Relaxed surfaces of Cs2Cd3S4 (Ibam)

Miller indices refer to the conventional cell with roughly a = 6.2 Å, b = 23.9 Å, c = 14.1 Å. A slab's termination, or an adsorbate's site, needn't be the most stable one. Unless it was free, the lattice is the bulk crystal's, which may come from another functional.

A (010) slab (12 Cd, 8 Cs and 16 S atoms), relaxed in r2SCAN+rVV10:
36
Lattice="6.1507 0 0 0 14.1645 0 0 0 27.4048" pbc="T T F"
Cs 1.538 0 8.976
Cs 4.613 7.082 8.976
S 4.613 1.897 9.387
S 1.538 5.185 9.387
S 1.538 8.979 9.387
S 4.613 12.267 9.387
Cd 0 3.541 10.323
Cd 3.075 3.541 10.319
Cd 0 10.623 10.323
Cd 3.075 10.623 10.319
S 1.538 2.13 12.193
S 4.613 4.952 12.193
S 4.613 9.212 12.193
S 1.538 12.034 12.193
Cs 4.613 0 12.254
Cs 1.537 7.082 12.254
Cd 0 3.541 13.702
Cd 3.075 3.541 13.702
Cd 0 10.623 13.702
Cd 3.075 10.623 13.702
Cs 1.537 0 15.151
S 4.613 2.13 15.212
S 1.538 4.952 15.212
Cs 4.613 7.082 15.151
S 1.538 9.212 15.212
S 4.613 12.034 15.212
Cd 0 3.541 17.082
Cd 3.075 3.541 17.086
Cd 0 10.623 17.082
Cd 3.075 10.623 17.086
S 1.538 1.897 18.018
S 4.613 5.185 18.018
S 4.613 8.979 18.018
S 1.538 12.267 18.018
Cs 4.613 0 18.428
Cs 1.538 7.082 18.428

A (143) slab (48 Cd, 32 Cs and 64 S atoms), relaxed in r2SCAN+rVV10:
144
Lattice="14.2035 0 0 3.0675 23.0587 0 0 0 27.9564" pbc="T T F"
Cd 6.659 17.862 8.538
Cd 13.104 11.918 8.664
S 8.535 19.611 8.684
Cd 12.066 0.526 8.813
Cd 8.64 3.841 8.754
Cd 3.673 21.099 8.794
Cd 5.835 6.23 8.92
S 14.804 13.864 8.866
S 5.62 22.603 8.907
S 6.265 3.82 8.996
S 10.455 5.512 9.049
S 6.987 8.431 8.994
S 15.464 21.206 9.029
Cs 6.054 0.33 9.148
S 9.642 1.411 9.097
S 13.594 2.483 9.092
Cs 2.804 3.298 9.073
S 11.814 16.961 9.086
S 4.072 11.403 9.233
Cs 14.033 6.371 9.269
S 3.393 6.744 9.29
Cs 7.518 12.169 9.285
Cs 4.074 14.874 9.336
Cs 15.236 17.544 9.332
Cs 12.004 20.464 9.291
Cs 10.57 9.107 9.368
S 14.188 9.856 9.378
S 7.546 15.771 9.385
S 4.523 18.781 9.379
S 10.949 12.726 9.48
Cd 4.405 8.979 9.562
Cd 9.425 17.42 9.835
Cd 11.32 3.266 9.858
Cd 12.58 14.636 9.929
Cd 1.647 11.743 9.952
Cd 6.691 20.478 10.104
Cd 2.214 0.036 11.34
Cd 7.188 8.594 11.51
Cd 11.942 17.189 11.611
Cd 13.693 2.816 11.688
Cd 10.514 5.698 11.652
Cd 4.484 11.382 11.809
S 4.197 1.728 11.935
S 1.255 4.564 12.144
Cs 1.459 8.393 12.247
S 8.917 10.434 12.238
S 5.61 13.598 12.225
S 13.595 19.111 12.181
S 10.471 22.068 12.195
S 12.092 7.622 12.314
S 2.669 16.449 12.348
Cs 7.709 2.667 12.411
Cs 4.654 5.463 12.404
S 4.893 9.004 12.439
Cs 9.273 14.201 12.374
S 11.28 3.378 12.459
Cs 12.529 11.335 12.462
S 1.944 11.884 12.538
Cs 6.149 17.185 12.486
S 9.657 17.901 12.488
Cs 2.819 20.041 12.497
S 6.289 20.935 12.528
Cs 13.993 22.782 12.494
S 8.173 6.339 12.56
S 12.84 15.016 12.564
S 0.314 0.703 12.809
Cd 3.073 14.05 12.965
Cd 8.085 22.645 13.079
Cd 9.759 8.244 13.208
Cd 14.509 16.872 13.227
Cd 11.294 19.762 13.172
Cd 2.305 2.427 13.418
Cd 0.841 5.109 14.538
Cd 5.907 13.722 14.729
Cd 10.658 22.351 14.749
Cd 9.123 10.833 14.785
Cd 12.332 7.949 14.878
Cd 3.14 16.544 14.991
S 2.831 6.833 15.148
S 9.176 1.197 15.396
S 14.127 9.66 15.428
S 7.576 15.578 15.393
S 4.269 18.711 15.418
S 6.069 4.158 15.498
Cs 9.639 4.869 15.545
Cs 6.424 7.813 15.463
Cs 3.394 10.554 15.46
S 10.759 12.694 15.468
Cs 14.267 13.41 15.47
Cs 7.887 19.26 15.494
S 15.523 21.591 15.517
Cs 12.695 2.073 15.553
S 3.544 14.145 15.608
Cs 11.143 16.394 15.582
S 8.324 22.973 15.642
S 14.807 16.997 15.731
S 11.5 20.161 15.718
Cs 4.754 22.202 15.709
S 1.89 2.972 15.812
S 9.945 8.526 15.761
S 6.821 11.483 15.776
S 13.152 5.808 16.021
Cd 15.932 19.213 16.147
Cd 6.835 1.838 16.304
Cd 3.656 4.72 16.269
Cd 8.474 13.406 16.345
Cd 13.229 22 16.446
Cd 15.135 7.5 16.616
Cd 13.726 10.117 17.852
Cd 7.836 15.959 18.028
Cd 4.566 18.852 18.004
Cd 6.029 4.27 18.098
Cd 10.991 13.174 18.121
Cd 16.011 21.616 18.395
S 9.467 17.869 18.476
S 1.69 11.814 18.577
Cs 5.18 13.05 18.624
S 12.87 14.824 18.571
Cs 2.139 15.721 18.62
S 6.228 20.739 18.578
Cs 9.846 21.487 18.588
S 13.956 0.792 18.666
Cs 3.316 1.165 18.688
Cs 8.412 10.131 18.665
Cs 12.898 18.426 18.672
S 16.344 19.191 18.724
Cs 11.295 7.206 18.808
S 6.894 2.025 18.907
Cs 14.545 4.238 18.884
S 3.755 5.053 18.865
S 7.707 6.125 18.86
S 4.952 9.388 18.927
S 8.603 13.634 18.87
Cd 11.514 1.306 19.036
S 11.084 3.716 18.96
S 14.796 7.992 19.05
S 13.43 22.163 18.962
Cd 5.283 7.01 19.143
S 5.612 16.731 19.091
Cd 8.709 3.695 19.203
Cd 2.539 9.495 19.163
S 11.882 10.984 19.273
Cd 7.312 18.677 19.292
Cd 13.758 12.732 19.419

A (011) slab (12 Cd, 8 Cs and 16 S atoms), relaxed in r2SCAN+rVV10 with the first 14 atoms held:
36
Lattice="6.1507 0 0 3.0754 13.8665 0 0 0 28.2456" pbc="T T F"
Cd 6.151 4.427 11.923
S 7.456 6.544 12.423
Cs 7.521 10.089 12.679
S 7.713 13.668 12.991
Cd 3.075 1.809 13.479
Cd 6.151 1.809 13.479
S 4.638 3.815 13.967
Cs 4.446 7.395 14.279
S 4.38 10.94 14.535
Cd 3.075 13.057 15.034
S 1.513 1.277 15.474
Cs 1.531 4.931 15.743
S 7.456 8.618 15.914
Cd 6.151 10.936 16.294
Cs 1.696 4.09 8.338
S 1.822 7.372 8.47
Cd 2.526 9.644 9.159
S 7.92 11.846 9.468
S 4.813 4.917 9.815
Cs 4.625 1.205 9.901
Cd 6.097 7.278 10.096
Cd 3.098 6.625 10.658
S 4.383 8.861 10.943
Cs 4.723 12.359 11.184
S 1.511 2.309 11.441
Cd 3.035 10.193 16.816
S 7.904 12.551 17.137
Cs 4.61 2.277 17.16
S 4.757 5.9 17.58
Cd 6.233 8.132 18.144
S 4.866 10.196 18.464
Cs 4.754 13.575 18.778
S 1.845 3.408 19.106
Cd 2.937 5.775 19.185
Cd 6.232 5.056 19.427
S 7.363 7.174 20.214

A (103) slab (36 Cd, 24 Cs and 48 S atoms), relaxed in r2SCAN+rVV10:
108
Lattice="16.6554 0 0 -0.4109 16.6503 0 0 0 26.5507" pbc="T T F"
S 2.799 13.129 8.046
S 15.609 0.654 8.17
S 6.954 9.552 8.232
S 11.462 5.325 8.441
Cd 5.261 7.895 8.515
Cs 5.247 16.335 8.51
Cs 1.352 3.666 8.691
Cs 13.867 7.926 8.662
Cd 2.387 10.649 8.712
Cs 9.545 12.141 8.704
Cd 14.515 14.909 8.684
Cd 9.362 4.065 8.77
S -0.083 10.555 8.82
S 12.11 14.812 8.761
S 8.031 2.127 8.854
S 3.705 6.245 8.871
Cd 0.523 12.994 8.99
Cd 13.251 0.657 9.064
S 6.473 13.316 9.971
Cd 8.268 8.375 10.055
S 10.804 9.173 10.064
S 2.796 0.737 10.25
Cd 12.805 4.107 10.23
Cd 0.285 0.226 10.302
S 15.165 5.122 10.297
Cd 3.865 13.011 10.306
Cs 9.196 16.092 10.338
Cd 6.259 10.826 10.383
Cs 5.436 3.616 10.502
S 8.153 5.932 10.536
Cd 10.67 6.634 10.513
Cs 1.195 7.584 10.714
S 3.764 10.279 10.729
Cs 13.481 11.641 10.683
S 15.96 14.313 10.658
S 12.06 1.82 10.779
S 6.585 0.193 11.989
S 10.429 12.864 12.136
S 2.29 4.471 12.218
S 14.904 8.742 12.225
Cd 9.994 10.272 12.233
Cd 1.963 1.959 12.34
Cs 8.997 2.969 12.342
Cd 16.37 4.079 12.287
Cd 14.019 6.397 12.313
S 7.514 9.67 12.285
Cd 6.132 14.19 12.28
Cd 3.707 16.476 12.343
S 16.089 1.474 12.428
S 11.738 5.462 12.461
Cs 4.879 7.153 12.45
Cs 0.682 11.354 12.529
Cs 12.895 15.493 12.482
S 3.446 13.951 12.584
S 10.183 0.018 13.966
Cs 12.946 2.615 14.021
Cs 8.75 6.816 14.1
S 1.89 8.507 14.089
S 14.195 12.495 14.123
Cs 0.323 15.126 14.069
Cd 16.265 7.572 14.238
Cs 4.631 11 14.208
Cd 11.666 12.01 14.211
Cd 9.511 14.143 14.208
Cd 3.635 3.697 14.318
S 6.115 4.299 14.265
S 15.38 5.227 14.326
S 11.339 9.498 14.333
Cd 13.914 9.89 14.263
Cd 7.086 16.429 14.271
S 3.199 1.105 14.414
S 7.044 13.776 14.561
S 9.864 3.69 15.822
Cs 12.433 6.385 15.837
S 1.568 12.149 15.771
Cs 0.147 2.328 15.867
S 13.913 16.306 15.893
Cd 2.958 7.335 16.038
S 5.475 8.038 16.014
Cs 8.192 10.353 16.048
Cd 9.763 0.958 16.244
Cd 7.37 3.143 16.168
Cd 13.343 13.743 16.249
Cs 4.022 14.527 16.213
S 15.119 8.847 16.254
Cd 0.823 9.862 16.321
S 10.833 13.232 16.301
S 2.824 4.796 16.486
Cd 5.361 5.594 16.496
S 7.156 0.653 16.579
Cd 0.378 13.312 17.486
Cd 13.105 0.975 17.561
S 13.711 3.415 17.731
S 9.924 7.724 17.68
S 5.598 11.842 17.696
Cs 4.084 1.828 17.847
Cd 11.242 3.32 17.838
Cd 4.267 9.904 17.781
S 1.107 15.807 17.789
Cs 16.416 6.043 17.889
Cs 12.277 10.303 17.86
Cd 15.358 15.71 17.867
Cd 8.368 6.074 18.036
Cs 7.971 14.285 18.041
S 2.167 8.644 18.11
S 6.675 4.417 18.319
S 14.675 13.315 18.38
S 10.829 0.84 18.505
